Relaxed point defects in InLiMg14S15Se (P2/m)

Each is one defect in a periodic cell, named by the atoms that it adds and removes. Nearby atoms may have rearranged, and its site needn't be the most stable one. Unless it was free, the lattice is the bulk crystal's, which may come from another functional.

Li in place of one S atom (In2Li3Mg28S29Se2, charge +2, atomic moments summing to 0.4 μB), loosely relaxed in r2SCAN:
64
Lattice="6.0348 0 -8.5448 -3.0328 7.4107 -8.5452 3.0328 7.4107 8.5452" pbc="T T T"
S 1.51 5.57 -11.766
Mg 2.943 7.408 -10.742
S 4.474 5.619 -9.686
S 4.486 9.283 -9.68
S 4.5 1.882 -9.633
Mg 5.885 3.82 -8.665
S 1.435 7.412 -8.556
Mg 3 5.523 -7.5
Mg 2.962 9.266 -7.505
S 4.544 3.666 -6.498
S 4.522 7.407 -6.509
S 4.484 11.101 -6.471
Mg 0.098 3.642 -6.418
Mg 0.228 7.02 -6.407
Li -0.948 9.232 -5.868
S 1.334 9.283 -5.511
S 1.525 1.863 -5.356
Mg 5.958 5.608 -5.365
Mg 5.971 9.238 -5.353
Mg 5.958 12.96 -5.375
S 1.593 5.448 -5.311
Mg 5.602 1.808 -5.205
S -1.545 7.466 -4.468
Li 3.072 7.371 -4.261
Mg 3.04 11.143 -4.292
Li 2.999 0.015 -4.233
Mg 3.004 3.678 -4.234
S 4.541 5.526 -3.219
Mg 0.045 5.56 -3.237
Mg 0.062 9.247 -3.193
S 4.489 9.264 -3.248
S 4.501 1.88 -3.13
Mg 5.99 7.413 -2.205
S 1.49 11.113 -2.188
Mg 5.909 11.102 -2.199
S 1.493 0.031 -2.078
S 1.484 3.657 -2.052
Mg 5.97 3.753 -2.145
S 1.456 7.399 -2.146
Mg 3.063 1.844 -1.161
Mg 3.03 12.941 -1.153
Mg 3.034 5.564 -1.142
S 7.568 5.575 -1.095
Mg 3.042 9.268 -1.135
In 0.081 0.108 0.048
S 4.484 3.703 -0.019
In -0.004 7.434 -0.035
S 4.505 7.4 -0.036
Mg -0.012 11.127 -0.041
S 4.522 11.127 -0.035
S 1.5 5.504 1.024
Mg 6.045 5.581 1.03
S 1.5 9.26 1.02
Mg 5.97 9.259 1.031
S 1.538 12.932 1.038
Mg 3.31 4.075 2.129
S 7.556 7.411 2.063
Mg 3.077 7.468 2.157
S 4.628 5.671 3.238
Se 1.487 3.659 4.111
S 1.507 7.397 4.231
Se 1.518 11.126 4.246
Mg 3.07 5.617 5.322
Mg 3.05 9.22 5.297

Li in place of one Se atom (In2Li3Mg28S30Se, charge +1), loosely relaxed in r2SCAN:
64
Lattice="6.0348 0 -8.5448 -3.0328 7.4107 -8.5452 3.0328 7.4107 8.5452" pbc="T T T"
Mg 2.831 8.95 -13.733
S 1.513 5.547 -11.705
S 1.515 9.266 -11.699
Mg 2.966 7.393 -10.659
S -1.544 7.42 -10.601
S 4.521 1.854 -9.556
Mg 0.009 5.554 -9.626
S 4.52 5.552 -9.557
Mg 0.031 9.261 -9.611
S 4.535 9.281 -9.643
S 4.533 12.949 -9.643
Mg 5.992 3.703 -8.608
S 1.56 11.117 -8.594
S 1.521 3.704 -8.509
S 1.493 7.42 -8.513
S -1.499 5.556 -7.453
Mg 2.999 9.286 -7.481
Mg 3.003 12.947 -7.479
Mg 2.983 5.564 -7.429
S -1.499 9.303 -7.35
S 4.529 7.47 -6.471
Mg 0.391 11.122 -6.452
S 4.529 14.764 -6.467
Mg 0.119 3.704 -6.365
S 4.532 11.114 -6.422
S 4.625 3.706 -6.322
Mg 0.072 7.393 -6.327
Li 6.937 3.698 -5.998
S 1.542 1.868 -5.321
S 1.544 5.539 -5.323
S 1.524 9.274 -5.315
Mg 5.994 9.282 -5.305
Mg 5.993 12.949 -5.304
S 1.53 12.96 -5.31
Mg 5.863 5.87 -5.199
Se -1.49 3.704 -4.233
Mg 3.035 3.702 -4.224
S -1.503 7.398 -4.232
Li 2.996 7.431 -4.213
Mg 3.05 11.112 -4.223
Li 2.993 14.792 -4.22
Mg -0.1 9.409 -3.32
Mg -0.041 12.89 -3.275
Mg 0.075 1.821 -3.193
Mg 0.079 5.592 -3.194
S 4.552 5.553 -3.161
S 4.547 9.269 -3.163
Mg 6.093 3.704 -2.332
S 1.523 3.701 -2.063
S 1.495 7.388 -2.05
Mg 6 7.425 -2.114
S 1.49 11.115 -2.119
Mg 5.941 11.113 -2.12
Mg 3.061 5.56 -1.067
Mg 3.038 9.259 -1.085
In 0.018 7.434 -0.001
S 4.53 7.399 0.033
Mg 0.018 11.115 0.011
In 0.017 14.799 0.007
S 1.534 9.264 1.094
Mg 6.014 9.254 1.117
S 1.533 5.506 1.203
Mg 3.102 7.423 2.216
S 1.529 7.417 4.311

Li in place of one Se atom (In2Li3Mg28S30Se, charge +3), loosely relaxed in r2SCAN:
64
Lattice="6.0348 0 -8.5448 -3.0328 7.4107 -8.5452 3.0328 7.4107 8.5452" pbc="T T T"
Mg 2.754 8.849 -13.837
S 1.496 5.564 -11.724
S 1.597 9.322 -11.744
Mg 2.965 7.395 -10.683
S -1.492 7.494 -10.557
S 4.543 9.322 -9.718
S 4.542 12.91 -9.72
S 4.521 1.83 -9.571
Mg 0.044 5.558 -9.606
S 4.52 5.58 -9.572
Mg 0.058 9.278 -9.644
Mg 5.951 3.706 -8.706
S 1.526 11.116 -8.562
S 1.514 3.706 -8.518
In 6.034 7.436 -8.534
S 1.493 7.46 -8.525
In 6.034 14.795 -8.535
S -1.512 5.575 -7.467
Mg 2.953 5.581 -7.452
Mg 2.983 9.291 -7.469
Mg 2.983 12.941 -7.469
S -1.517 9.323 -7.294
S 4.477 7.525 -6.505
Mg 0.366 11.115 -6.511
S 4.478 14.708 -6.505
Mg 0.125 3.705 -6.36
S 4.502 11.116 -6.446
S 4.592 3.706 -6.335
Mg 0.066 7.385 -6.336
Li 6.797 3.706 -6.211
S 1.542 1.858 -5.324
S 1.542 5.552 -5.325
Mg 5.785 5.973 -5.291
S 1.449 9.308 -5.286
Mg 5.986 9.308 -5.313
S 1.447 12.923 -5.286
Mg 5.986 12.923 -5.312
Se -1.496 3.705 -4.237
Mg 3.017 3.705 -4.244
Li 2.985 7.447 -4.246
S -1.497 7.456 -4.238
Mg 3.046 11.116 -4.234
Li 2.985 14.785 -4.246
Mg 0.068 1.84 -3.214
S 4.628 5.501 -3.198
Mg 0.068 5.571 -3.215
S 4.529 9.258 -3.179
Mg 0.202 9.078 -3.109
Mg 0.202 13.154 -3.108
S 1.544 3.705 -2.069
Mg 5.998 7.426 -2.138
S 1.464 11.116 -2.147
Mg 5.913 11.116 -2.145
Mg 5.929 3.706 -2.019
S 1.54 7.328 -2.012
Mg 3.09 5.543 -1.097
Mg 3.077 9.264 -1.061
S 4.527 7.362 0.021
Mg 0.025 11.117 0.013
S 1.521 9.247 1.077
Mg 5.985 9.241 1.093
S 1.516 5.499 1.249
Mg 3.099 7.436 2.209
S 1.536 7.364 4.307

Li in place of one Se atom (In2Li3Mg28S30Se, charge +2, atomic moments summing to 0.3 μB), loosely relaxed in r2SCAN:
64
Lattice="6.0348 0 -8.5448 -3.0328 7.4107 -8.5452 3.0328 7.4107 8.5452" pbc="T T T"
Mg 2.794 8.921 -13.771
S 1.507 5.561 -11.711
S 1.542 9.288 -11.706
Mg 2.97 7.395 -10.669
S -1.523 7.45 -10.59
S 4.535 9.31 -9.685
S 4.534 12.92 -9.683
S 4.519 1.847 -9.561
Mg 0.024 5.551 -9.617
S 4.521 5.563 -9.562
Mg 0.032 9.267 -9.614
Mg 5.981 3.705 -8.641
S 1.555 11.113 -8.575
S 1.524 3.709 -8.513
S 1.495 7.431 -8.519
In 6.037 7.431 -8.533
S -1.507 5.566 -7.461
Mg 3.004 9.276 -7.47
Mg 3.002 12.953 -7.472
Mg 2.976 5.573 -7.432
S -1.511 9.312 -7.337
S 4.519 7.488 -6.477
Mg 0.38 11.118 -6.467
S 4.519 14.743 -6.48
Mg 0.123 3.704 -6.363
S 4.521 11.116 -6.435
S 4.624 3.704 -6.33
Mg 0.066 7.393 -6.333
Li 6.895 3.704 -6.063
S 1.54 1.863 -5.321
S 1.541 5.546 -5.323
S 1.5 9.287 -5.299
Mg 5.993 9.292 -5.305
S 1.501 12.946 -5.296
Mg 5.995 12.937 -5.303
Mg 5.829 5.9 -5.228
Se -1.491 3.701 -4.238
Mg 3.031 3.704 -4.24
S -1.503 7.432 -4.239
Li 2.997 7.432 -4.227
Mg 3.057 11.115 -4.228
Li 2.996 14.796 -4.229
Mg 0.066 1.831 -3.203
S 4.573 5.534 -3.163
Mg 0.063 5.576 -3.207
Mg 0.098 9.181 -3.183
S 4.541 9.26 -3.166
Mg 0.098 13.052 -3.18
Mg 5.982 3.706 -2.15
S 1.531 3.706 -2.074
Mg 6.004 7.424 -2.124
S 1.466 11.115 -2.144
Mg 5.932 11.116 -2.135
S 1.509 7.37 -2.043
Mg 3.068 5.55 -1.069
Mg 3.06 9.272 -1.071
S 4.528 7.389 0.025
Mg 0.022 11.116 0.011
In 0.009 14.8 0.005
S 1.525 9.252 1.082
Mg 6.005 9.25 1.111
S 1.523 5.507 1.207
Mg 3.099 7.427 2.212
S 1.53 7.391 4.306

Li in place of one In atom (InLi3Mg28S30Se2, charge -2), loosely relaxed in r2SCAN:
64
Lattice="6.0348 0 -8.5448 -3.0328 7.4107 -8.5452 3.0328 7.4107 8.5452" pbc="T T T"
Mg 2.951 5.628 -13.93
Se 4.518 11.113 -12.815
Mg 2.945 7.411 -10.728
Mg -0.046 5.604 -9.637
S 4.531 5.561 -9.596
S 4.524 9.268 -9.604
Li 6.025 0.015 -8.542
S 1.502 3.705 -8.544
S 1.515 7.417 -8.543
In 6.031 7.418 -8.547
Mg 6.034 11.21 -8.543
Mg 3.047 1.81 -7.453
S -1.479 5.519 -7.466
Mg 2.973 5.549 -7.458
S -1.473 9.304 -7.461
Mg 2.978 9.279 -7.457
S 4.521 3.73 -6.427
Mg 0.061 3.761 -6.424
Mg -0.027 7.408 -6.422
S 4.549 7.41 -6.447
Mg 0.06 11.07 -6.424
S 4.52 11.105 -6.426
Mg 5.978 1.789 -5.386
S 1.481 1.901 -5.373
S 1.513 5.57 -5.352
S 1.508 9.256 -5.356
S 1.485 12.926 -5.372
Mg 5.99 5.583 -5.313
Mg 5.985 9.244 -5.318
Li 3.013 0.006 -4.27
Mg 3.017 3.702 -4.273
S -1.51 7.418 -4.259
Li 3.015 7.415 -4.274
S 7.537 7.419 -4.289
Mg 3.017 11.12 -4.271
Se 7.549 11.114 -4.271
Mg 0.053 1.787 -3.161
S 4.553 1.899 -3.172
Mg 0.041 5.585 -3.234
S 4.519 5.573 -3.196
Mg 0.047 9.24 -3.231
S 4.527 9.252 -3.192
S 4.549 12.93 -3.176
S 1.511 0.001 -2.137
S 1.508 3.731 -2.123
Mg 5.967 3.763 -2.123
S 1.485 7.409 -2.097
Mg 6.06 7.407 -2.121
S 1.506 11.104 -2.121
Mg 5.967 11.071 -2.124
Mg 2.982 1.814 -1.093
Mg 3.06 5.546 -1.088
S 7.512 5.514 -1.082
Mg 3.056 9.281 -1.091
S 7.505 9.308 -1.086
Mg 0 3.61 0
S 4.533 3.704 0.001
S 4.512 7.417 -0.004
S 1.5 5.568 1.049
Mg 6.078 5.606 1.089
S 1.507 9.262 1.053
S 7.557 7.41 2.136
Mg 3.09 7.412 2.185
Mg 3.082 5.63 5.383

Mg in place of one S atom (In2Li2Mg29S29Se2, charge +2), loosely relaxed in r2SCAN:
64
Lattice="6.0348 0 -8.5448 -3.0328 7.4107 -8.5452 3.0328 7.4107 8.5452" pbc="T T T"
Li -0.049 7.441 -12.69
S 1.539 5.574 -11.742
S 1.459 9.287 -11.606
Mg 2.939 7.396 -10.687
S -1.572 7.428 -10.564
S 4.487 5.608 -9.67
Mg 0 9.244 -9.657
S 4.488 9.252 -9.677
S 4.467 12.876 -9.691
S 4.519 1.867 -9.613
Mg 5.889 3.809 -8.647
Mg 6.001 11.158 -8.598
S 1.443 7.388 -8.534
Mg 3.011 5.502 -7.484
Mg 2.969 9.253 -7.503
S 4.546 3.65 -6.475
S 4.519 7.394 -6.494
S 4.472 11.079 -6.453
Mg 0.096 3.629 -6.411
Mg 0.244 6.905 -6.409
Mg -1.053 9.282 -6.216
S 1.291 9.281 -5.536
Mg 5.953 12.947 -5.396
S 1.538 1.865 -5.335
S 1.615 5.424 -5.278
Mg 5.947 5.61 -5.35
Mg 5.973 9.228 -5.34
Mg 5.472 1.746 -5.154
S 1.648 13.138 -5.247
S -1.557 7.485 -4.502
Se -1.511 3.716 -4.29
Mg 3.085 11.18 -4.252
Mg 3.001 3.668 -4.194
Li 3.113 7.33 -4.219
Mg 0.07 5.517 -3.204
S 4.531 5.516 -3.213
Mg 0.051 9.236 -3.201
S 4.501 9.252 -3.231
Mg 6.039 7.374 -2.162
S 1.495 11.091 -2.197
Mg 5.935 11.081 -2.174
Mg 5.965 3.76 -2.109
S 1.449 7.39 -2.148
S 1.481 3.656 -2.042
Mg 3.034 5.559 -1.134
Mg 3.044 9.257 -1.13
Mg 3.015 12.93 -1.14
S 4.46 3.691 0.016
In -0.001 7.443 -0.021
S 4.497 7.386 -0.022
S 4.53 11.112 -0.021
In 0.417 0.519 0.301
S 1.5 5.502 1.038
Mg 6.107 5.586 0.991
Mg 5.982 9.23 1.03
S 1.497 9.263 1.025
S 1.529 12.913 1.036
S 7.584 7.383 2.011
Mg 3.386 4.216 2.159
Mg 3.09 7.498 2.179
Se 1.488 3.649 4.077
S 1.508 7.388 4.234
Mg 3.044 9.2 5.324
Mg 3.061 5.635 5.398

Mg in place of one S atom (In2Li2Mg29S29Se2, charge +4), loosely relaxed in r2SCAN:
64
Lattice="6.0348 0 -8.5448 -3.0328 7.4107 -8.5452 3.0328 7.4107 8.5452" pbc="T T T"
S 1.572 7.464 -14.902
Mg 3.156 9.257 -14.057
Mg 3.065 5.588 -13.898
S 4.486 7.471 -12.788
Se 4.475 11.071 -12.774
S 1.566 5.647 -11.741
S -1.385 7.486 -10.735
Mg 3.237 7.238 -10.576
S 4.513 9.304 -9.651
Mg 0.09 5.549 -9.608
S 4.614 5.477 -9.581
S 4.615 13.039 -9.561
S 4.612 1.858 -9.549
Mg -0.018 9.325 -9.445
S 1.563 7.489 -8.669
In -2.939 7.429 -8.569
S 1.568 11.118 -8.583
S 1.57 3.727 -8.521
S -1.459 5.639 -7.511
S -1.459 9.271 -7.488
Mg 3.042 12.967 -7.464
Mg 3.039 1.895 -7.447
Mg 3.05 5.575 -7.45
Mg 3.052 9.29 -7.442
S 4.616 7.425 -6.481
Mg 0.143 3.726 -6.406
Mg 0.107 7.46 -6.379
Mg 0.122 11.119 -6.397
S 4.567 11.168 -6.416
S 4.572 3.672 -6.329
S 1.502 5.63 -5.402
S 1.538 9.314 -5.366
Mg 6.035 5.607 -5.318
Mg 6.037 9.265 -5.321
S 1.698 1.853 -5.229
Mg 2.949 3.985 -4.359
Mg 3.176 14.6 -4.402
Se -1.449 3.75 -4.276
Li 3.065 7.481 -4.278
Mg 3.082 11.044 -4.264
S 4.6 5.5 -3.175
Mg 0.099 5.647 -3.233
Mg 0.109 9.235 -3.221
S 4.6 9.297 -3.185
Mg -0.003 12.767 -3.085
Mg 0.033 2.102 -3.034
Mg 6.031 7.449 -2.189
S 1.676 3.712 -2.126
S 1.52 7.427 -2.062
S 1.576 11.134 -2.106
Mg 6.001 11.107 -2.131
Mg 6.154 3.924 -1.993
Mg 3.111 5.588 -1.1
Mg 3.115 9.294 -1.106
In 0.043 7.438 0
S 4.611 7.427 0.007
Mg 0.069 11.118 0.04
Mg 0.058 3.736 0.051
S 1.572 5.522 1.073
S 1.589 9.312 1.074
Mg 2.972 7.395 1.878
S 4.547 5.59 3.213
S 1.566 7.42 4.285
Li 3.768 7.464 4.266

Mg in place of one S atom (In2Li2Mg29S29Se2, charge -2), relaxed in r2SCAN:
64
Lattice="6.0348 0 -8.5448 -3.0328 7.4107 -8.5452 3.0328 7.4107 8.5452" pbc="T T T"
Mg 2.864 7.405 -10.971
S 4.481 1.928 -9.644
S 4.421 5.543 -9.616
S 4.427 9.273 -9.612
S 4.477 12.886 -9.646
S 1.504 3.843 -8.552
S 1.503 10.968 -8.552
Mg 1.489 7.421 -8.544
In 5.999 7.403 -8.498
Mg 3.001 1.873 -7.49
S -1.413 5.542 -7.484
S -1.412 9.271 -7.487
Mg 3.002 12.941 -7.489
Mg 3.093 5.589 -7.194
Mg 3.095 9.226 -7.182
Mg 0.098 3.749 -6.43
S 4.551 3.717 -6.45
Mg 0.099 11.066 -6.429
S 4.552 11.096 -6.448
S 4.586 7.406 -6.168
Mg 0.138 7.407 -6.116
Mg 6.009 1.819 -5.441
Mg 6.009 12.997 -5.442
Mg 6.034 5.575 -5.278
Mg 6.034 9.238 -5.275
S 1.515 5.486 -5.194
S 1.511 9.33 -5.19
Se -1.513 3.727 -4.278
Mg 3.021 3.702 -4.28
S -1.515 7.407 -4.274
Se -1.513 11.089 -4.278
Mg 3.021 11.113 -4.277
Li 3.03 7.407 -4.175
S 4.529 1.918 -3.363
S 4.529 12.896 -3.363
S 4.546 5.513 -3.137
Mg 0.032 5.586 -3.116
Mg 0.032 9.231 -3.113
S 4.547 9.3 -3.137
Mg 6.006 7.407 -2.164
S 1.486 3.688 -2.11
Mg 5.942 3.655 -2.127
S 1.54 7.408 -2.138
S 1.49 11.13 -2.107
Mg 5.942 11.158 -2.127
Mg 2.941 1.819 -1.378
Mg 2.948 13.002 -1.373
Mg 3.038 5.53 -1.068
Mg 3.039 9.285 -1.069
In 0.043 14.812 -0.062
Mg 0.004 3.704 -0.005
S 4.536 7.406 -0.007
Mg 0.003 11.117 -0.006
S 1.562 5.479 1.087
S 1.558 9.337 1.085
S 7.532 7.409 2.128
Mg 3.069 7.407 2.153
S 4.527 5.513 3.125
S 4.525 9.303 3.124
Li 6.045 7.413 4.161
S 1.518 7.406 4.266
Mg 3.04 5.577 5.266
Mg 3.037 9.238 5.264
S 4.488 7.409 6.15

Mg in place of one S atom (In2Li2Mg29S29Se2, charge -1, atomic moments summing to 0.3 μB), relaxed in r2SCAN:
64
Lattice="6.0348 0 -8.5448 -3.0328 7.4107 -8.5452 3.0328 7.4107 8.5452" pbc="T T T"
Mg 2.986 7.403 -10.927
S 4.481 1.918 -9.638
S 4.447 5.532 -9.612
S 4.44 9.28 -9.614
S 4.488 12.896 -9.632
S 1.504 3.802 -8.552
S 1.503 11 -8.552
Mg 1.487 7.43 -8.542
In 6.02 7.416 -8.516
S -1.436 5.534 -7.49
S -1.427 9.278 -7.487
Mg 3.139 5.47 -7.277
Mg 3.148 9.348 -7.265
Mg 0.092 3.729 -6.426
S 4.562 3.678 -6.422
Mg 0.092 11.087 -6.426
S 4.565 11.145 -6.419
S 4.503 14.816 -6.38
S 4.526 7.405 -6.262
Mg 0.015 7.406 -6.156
Mg 5.986 1.819 -5.389
S 1.5 1.887 -5.392
S 1.5 12.928 -5.393
Mg 5.991 12.998 -5.384
S 1.516 5.521 -5.306
Mg 6.022 5.589 -5.297
Mg 6.022 9.224 -5.299
S 1.515 9.296 -5.3
Se -1.514 3.722 -4.28
Mg 3.021 3.704 -4.281
S -1.517 7.412 -4.273
Se -1.514 11.087 -4.28
Mg 3.021 11.114 -4.277
Li 3.029 7.406 -4.224
S 4.526 1.884 -3.253
S 4.526 12.93 -3.253
S 4.541 5.516 -3.164
Mg 0.048 5.586 -3.174
Mg 0.052 9.232 -3.165
S 4.541 9.296 -3.166
S 1.537 7.404 -2.177
Mg 6 7.405 -2.168
S 1.475 3.736 -2.139
Mg 5.95 3.676 -2.131
S 1.479 11.09 -2.136
Mg 5.95 11.139 -2.133
Mg 2.89 1.942 -1.297
Mg 2.905 12.88 -1.288
Mg 3.044 5.56 -1.084
Mg 3.04 9.255 -1.086
Mg 0.003 3.695 -0.006
S 4.536 7.409 -0.006
Mg 0.003 11.107 -0.006
S 1.553 5.486 1.074
Mg 6.03 5.56 1.072
S 1.561 9.328 1.08
Mg 6.035 9.255 1.073
Mg 3.074 7.406 2.157
Li 6.046 7.408 4.212
S 1.518 7.408 4.266
Mg 3.05 5.589 5.284
Mg 3.049 9.224 5.286
S 4.547 7.406 6.247
In 3.053 7.414 8.504

Mg in place of one Se atom (In2Li2Mg29S30Se, charge +2), loosely relaxed in r2SCAN:
64
Lattice="6.0348 0 -8.5448 -3.0328 7.4107 -8.5452 3.0328 7.4107 8.5452" pbc="T T T"
Mg 2.701 8.81 -13.795
S 4.513 7.407 -12.795
S 1.505 5.551 -11.725
S 1.517 9.267 -11.728
Mg 2.962 7.386 -10.674
Mg 0.026 9.257 -9.658
S 4.529 9.291 -9.686
Mg 0.015 5.552 -9.636
S 4.524 1.86 -9.545
S 4.523 5.55 -9.546
S 1.526 3.706 -8.515
Mg 6.021 3.706 -8.532
S 1.47 7.438 -8.536
S -1.514 5.572 -7.475
Mg 2.951 5.586 -7.454
Mg 3 9.294 -7.533
S -1.506 9.345 -7.287
Mg 0.493 11.115 -6.611
S 4.472 7.528 -6.527
S 4.513 11.116 -6.453
S 4.473 14.705 -6.528
Mg 0.121 3.705 -6.372
S 4.683 3.706 -6.273
Mg 0.058 7.396 -6.341
Mg 7.163 3.707 -5.355
S 1.538 1.863 -5.335
S 1.537 5.547 -5.335
S 1.501 9.292 -5.336
Mg 5.981 9.313 -5.324
S 1.5 12.938 -5.336
Mg 5.982 12.919 -5.324
Mg 5.732 6.012 -5.248
S 7.546 7.414 -4.25
Se -1.495 3.705 -4.247
Mg 3.019 3.705 -4.236
Li 2.967 7.457 -4.238
Mg 3.045 11.116 -4.243
Li 2.967 14.776 -4.238
Mg 0.06 1.84 -3.2
Mg 0.06 5.571 -3.2
S 4.549 5.555 -3.182
Mg 0.032 9.257 -3.233
S 4.538 9.271 -3.18
Mg 0.032 12.975 -3.232
Mg 6.065 3.706 -2.291
S 1.487 0.028 -2.064
S 1.521 3.705 -2.055
S 1.487 7.383 -2.064
Mg 5.995 7.435 -2.129
S 1.48 11.116 -2.14
Mg 5.936 11.116 -2.136
S 7.561 5.53 -1.141
Mg 3.058 5.564 -1.112
Mg 3.049 9.27 -1.091
S 4.622 3.705 -0.143
In -0.001 7.437 -0.016
S 4.503 7.383 0.01
Mg 0.013 11.117 -0.006
In 0 14.794 -0.017
Mg 6.032 5.527 1.012
Mg 5.983 9.236 1.091
S 1.519 9.25 1.07
S 1.527 5.477 1.256
Mg 3.091 7.425 2.204

Mg in place of one Se atom (In2Li2Mg29S30Se, charge +4), loosely relaxed in r2SCAN:
64
Lattice="6.0348 0 -8.5448 -3.0328 7.4107 -8.5452 3.0328 7.4107 8.5452" pbc="T T T"
Mg 2.928 8.351 -13.787
S 1.525 5.592 -11.754
Mg 3.069 7.346 -10.662
S -1.436 7.525 -10.53
Mg 3.037 11.117 -10.464
Mg 0.206 9.277 -9.854
S 4.582 9.313 -9.723
S 4.584 12.92 -9.722
S 4.575 1.841 -9.563
Mg 0.043 5.553 -9.633
S 4.571 5.567 -9.564
S 1.487 7.507 -8.57
Mg 5.959 3.706 -8.504
In 6.027 7.422 -8.538
In 6.027 14.811 -8.533
S -1.517 5.613 -7.463
Mg 2.92 5.608 -7.485
Mg 2.937 9.32 -7.457
Mg 2.932 12.909 -7.459
S 4.231 3.705 -6.609
S 4.431 7.588 -6.541
Mg 0.192 11.117 -6.488
S 4.481 11.117 -6.486
S 4.423 14.64 -6.543
Mg 0.149 3.705 -6.373
Mg 0.067 7.394 -6.312
S 1.539 1.832 -5.323
Mg 6.113 3.703 -5.321
S 1.535 5.577 -5.321
S 1.429 9.329 -5.305
Mg 5.975 9.444 -5.346
Mg 5.977 12.788 -5.349
S 1.43 12.9 -5.304
Mg 5.961 6.46 -5.241
Mg 2.982 3.707 -4.408
Li 2.951 7.506 -4.355
Se -1.468 3.707 -4.241
Mg 3.034 11.116 -4.243
S -1.352 7.304 -4.136
S 4.883 2.041 -3.412
S 4.876 5.374 -3.403
Mg 0.121 1.897 -3.175
Mg 0.121 5.514 -3.173
S 4.555 9.231 -3.206
Mg 0.244 9.056 -3.106
Mg 0.244 13.176 -3.107
S 1.469 11.116 -2.162
Mg 6.099 7.474 -2.119
Mg 5.932 11.115 -2.145
S 1.627 3.704 -2.035
S 1.6 7.295 -1.991
Mg 3.233 5.543 -1.295
Mg 3.073 9.266 -1.086
S 4.499 3.701 -0.042
S 4.522 7.316 -0.026
Mg 0.059 11.114 -0.002
S 4.475 11.115 -0.041
S 1.516 9.206 1.088
Mg 5.954 9.214 1.059
S 1.319 2.025 1.6
S 1.318 5.388 1.597
Mg 3.103 7.424 2.231
Li 5.98 7.309 4.189
S 1.68 7.517 4.406

Mg in place of one Se atom (In2Li2Mg29S30Se, charge +3, atomic moments summing to 0.3 μB), loosely relaxed in r2SCAN:
64
Lattice="6.0348 0 -8.5448 -3.0328 7.4107 -8.5452 3.0328 7.4107 8.5452" pbc="T T T"
Mg 2.695 8.737 -13.769
S 1.507 5.559 -11.729
S 1.546 9.29 -11.728
Mg 2.966 7.383 -10.67
Mg 0.039 9.268 -9.655
S 4.532 9.316 -9.724
Mg 0.029 5.55 -9.627
S 4.521 5.566 -9.551
S 4.523 1.844 -9.55
Mg 5.982 3.706 -8.617
In 6.02 7.452 -8.56
In 6.02 14.777 -8.561
S 1.524 3.706 -8.519
S 1.474 7.451 -8.534
S -1.514 5.576 -7.476
Mg 2.939 5.598 -7.463
Mg 2.998 9.296 -7.526
S -1.513 9.341 -7.284
Mg 0.511 11.114 -6.554
S 4.463 7.542 -6.534
S 4.506 11.116 -6.461
S 4.464 14.692 -6.534
Mg 0.129 3.705 -6.368
S 4.644 3.706 -6.297
Mg 0.065 7.384 -6.336
Mg 6.988 3.708 -5.694
S 1.544 1.861 -5.329
S 1.544 5.549 -5.329
S 1.49 9.289 -5.308
Mg 5.983 9.331 -5.33
S 1.488 12.941 -5.309
Mg 5.983 12.901 -5.33
Mg 5.724 6.085 -5.222
Se -1.493 3.706 -4.247
Mg 3.011 3.705 -4.238
S -1.503 7.419 -4.241
Li 2.966 7.456 -4.236
Mg 3.057 11.116 -4.236
Li 2.966 14.776 -4.237
Mg 0.063 1.847 -3.204
S 4.577 5.532 -3.181
Mg 0.064 5.563 -3.203
Mg 0.136 9.146 -3.17
S 4.54 9.263 -3.184
Mg 0.136 13.086 -3.169
Mg 5.985 3.705 -2.16
S 1.468 11.116 -2.154
S 1.531 3.705 -2.06
Mg 5.999 7.439 -2.124
Mg 5.929 11.116 -2.142
S 1.513 0.06 -2.037
S 1.513 7.352 -2.038
S 7.564 5.505 -1.18
Mg 3.07 5.554 -1.108
Mg 3.063 9.271 -1.082
S 4.596 3.705 -0.098
S 4.508 7.37 0.012
Mg 0.022 11.117 -0.005
Mg 6.031 5.526 1.02
S 1.518 9.246 1.068
Mg 5.97 9.224 1.082
S 1.521 5.482 1.259
Mg 3.097 7.437 2.208
S 1.529 7.401 4.304

In in place of one S atom (In3Li2Mg28S29Se2, charge +1), loosely relaxed in r2SCAN:
64
Lattice="6.0348 0 -8.5448 -3.0328 7.4107 -8.5452 3.0328 7.4107 8.5452" pbc="T T T"
Mg 2.998 5.599 -13.883
S 4.511 7.445 -12.766
Se 4.472 11.087 -12.773
In 1.023 8.277 -12.028
S 1.578 5.623 -11.681
Mg 3.277 7.265 -10.504
S 4.471 1.98 -9.655
S 4.472 12.886 -9.658
Mg 0.021 5.566 -9.601
S 4.526 9.274 -9.597
S 4.616 5.508 -9.537
Mg -0.069 9.319 -9.418
S 1.538 7.447 -8.575
S 1.522 11.086 -8.598
S 1.524 3.744 -8.541
Mg 3.014 1.915 -7.488
Mg 2.998 12.928 -7.497
S -1.432 5.492 -7.42
Mg 3.01 5.566 -7.423
Mg 3.015 9.28 -7.419
Mg 0.071 3.771 -6.423
Mg 0.039 7.425 -6.367
S 4.567 7.427 -6.426
Mg 0.069 11.066 -6.412
S 4.525 11.157 -6.413
S 4.533 3.701 -6.348
S 4.47 0.094 -6.181
Mg 6.164 1.87 -5.487
S 1.478 1.979 -5.388
S 1.496 5.635 -5.365
S 1.514 9.27 -5.352
S 1.405 12.827 -5.419
Mg 6.006 5.607 -5.302
Mg 5.999 9.268 -5.302
Mg 2.911 3.927 -4.351
Se -1.498 3.738 -4.257
Li 3.022 7.466 -4.274
Mg 3.015 11.11 -4.275
Mg 0.041 1.864 -3.203
S 4.537 5.497 -3.183
Mg 0.085 5.599 -3.216
Mg 0.09 9.256 -3.213
S 4.532 9.3 -3.191
Mg 0.048 12.997 -3.209
S 1.719 0.094 -2.313
Mg 6.021 7.433 -2.16
S 1.598 3.692 -2.139
Mg 6.028 3.766 -2.081
S 1.514 7.426 -2.093
Mg 5.978 11.111 -2.124
S 1.532 11.158 -2.12
Mg 3.069 5.578 -1.088
Mg 3.075 9.3 -1.091
Mg 0.021 3.682 0.01
In 0.053 7.427 0.033
S 4.565 7.417 0.034
Mg 0.023 11.167 0.015
S 1.597 1.965 1.128
S 1.525 5.541 1.065
S 1.522 9.289 1.06
Mg 2.953 7.418 2.1
Li 5.375 7.316 3.538
S 1.548 7.421 4.279
In 3.027 7.4 8.517
